Relaxed structures: Ge/Si0.46875Ge0.53125 on Si0.1875Ge0.8125(001)

Each layer is strained to the substrate's lattice, and an alloy is one quasirandom cell.

Bulk Si0.46875Ge0.53125, strained in its (001) plane (17 Ge and 15 Si atoms), relaxed in r2SCAN+rVV10:
32
Lattice="7.9323 0 0 0 7.9323 0 0 0 10.9778" pbc="T T T"
Ge 4.001 0.012 0.651
Ge 7.898 0.014 0.71
Ge 0.026 3.953 0.71
Ge 3.938 3.955 0.651
Ge 2 0.004 2.064
Si 5.932 0.03 2.085
Ge 5.932 3.937 2.085
Si 1.999 3.961 2.064
Ge 2.014 2.014 3.453
Si 5.918 1.954 3.452
Ge 2.014 5.918 3.454
Ge 5.919 5.98 3.454
Si 3.991 1.982 4.822
Ge 7.905 1.982 4.823
Ge -0.001 5.949 4.86
Si 3.967 5.949 4.854
Si 0.024 0.012 6.208
Si 3.942 0.011 6.153
Si 4 3.954 6.153
Si 7.9 3.953 6.208
Si 1.999 0.031 7.52
Ge 5.934 0.026 7.526
Ge 1.999 3.935 7.52
Si 5.934 3.939 7.527
Si 2.014 1.955 8.896
Si 5.919 2.011 8.897
Ge 5.918 5.919 8.898
Ge 2.015 5.98 8.897
Ge 0 1.983 10.236
Si 3.966 1.984 10.238
Si 3.97 5.95 10.286
Ge 7.928 5.95 10.289

A superlattice of the two layers (76 Ge and 20 Si atoms), relaxed in r2SCAN:
96
Lattice="7.9323 0 0 0 7.9323 0 0 0 33.5108" pbc="T T T"
Ge 0.002 0.004 0.737
Ge 3.965 0.002 0.698
Ge 3.977 3.963 0.698
Ge 7.922 3.96 0.737
Ge 1.993 0.005 2.14
Ge 5.94 -0.001 2.141
Ge 1.993 3.96 2.131
Ge 5.94 3.966 2.15
Ge 1.988 1.984 3.559
Ge 5.945 1.981 3.561
Ge 1.987 5.947 3.551
Ge 5.946 5.95 3.561
Ge 0 1.983 4.973
Ge 3.966 1.983 4.981
Ge 0.002 5.949 4.971
Ge 3.965 5.949 4.978
Ge 0.001 -0.001 6.392
Ge 3.965 -0.001 6.396
Ge 0.001 3.966 6.392
Ge 3.966 3.966 6.396
Ge 1.982 0 7.814
Ge 5.95 -0.001 7.812
Ge 1.982 3.966 7.814
Ge 5.95 3.967 7.812
Ge 1.983 1.983 9.231
Ge 5.949 1.983 9.231
Ge 1.983 5.95 9.232
Ge 5.949 5.949 9.232
Ge 0.001 1.983 10.65
Ge 0 5.949 10.649
Ge 3.966 1.983 10.651
Ge 3.966 5.949 10.65
Ge 3.967 0 12.07
Ge 7.931 0 12.067
Ge 0.002 3.967 12.067
Ge 3.964 3.967 12.07
Ge 5.951 0 13.489
Ge 1.981 3.969 13.492
Ge 5.951 3.967 13.48
Ge 1.981 7.931 13.484
Ge 1.978 1.978 14.902
Ge 5.954 1.989 14.9
Ge 5.954 5.944 14.902
Ge 1.978 5.956 14.912
Ge -0.001 1.984 16.328
Ge 3.966 1.984 16.312
Ge 3.972 5.95 16.32
Ge 7.926 5.95 16.336
Ge 3.997 0.004 17.737
Ge 3.944 3.964 17.737
Ge 7.901 0.005 17.758
Ge 0.02 3.963 17.758
Si 5.941 0.024 19.146
Si 1.99 3.968 19.123
Ge 1.991 7.931 19.131
Ge 5.94 3.942 19.154
Ge 2.01 2.015 20.507
Si 5.922 1.953 20.508
Ge 2.01 5.917 20.519
Ge 5.922 5.982 20.52
Si 3.991 1.982 21.871
Ge 7.905 1.982 21.881
Ge 0 5.949 21.921
Si 3.967 5.949 21.91
Si 3.941 0.012 23.202
Si 4 3.954 23.202
Si 0.025 0.013 23.26
Si 7.901 3.952 23.26
Si 1.999 0.032 24.565
Ge 5.933 0.027 24.572
Ge 2 3.935 24.566
Si 5.934 3.939 24.571
Si 2.013 1.954 25.936
Si 5.919 2.012 25.936
Ge 5.918 5.918 25.939
Ge 2.013 5.981 25.939
Ge 0 1.984 27.273
Si 3.966 1.984 27.271
Si 3.97 5.95 27.322
Ge 7.928 5.95 27.329
Ge 4.003 0.014 28.66
Ge 7.896 0.016 28.724
Ge 0.028 3.951 28.724
Ge 3.936 3.954 28.659
Ge 2.002 0.006 30.068
Si 5.929 0.033 30.098
Ge 5.929 3.934 30.09
Si 2.002 3.959 30.076
Ge 2.021 2.008 31.464
Si 5.912 1.959 31.464
Ge 2.021 5.923 31.453
Ge 5.912 5.975 31.453
Si 3.992 1.982 32.837
Ge 7.905 1.982 32.819
Ge -0.001 5.948 32.838
Si 3.967 5.948 32.852
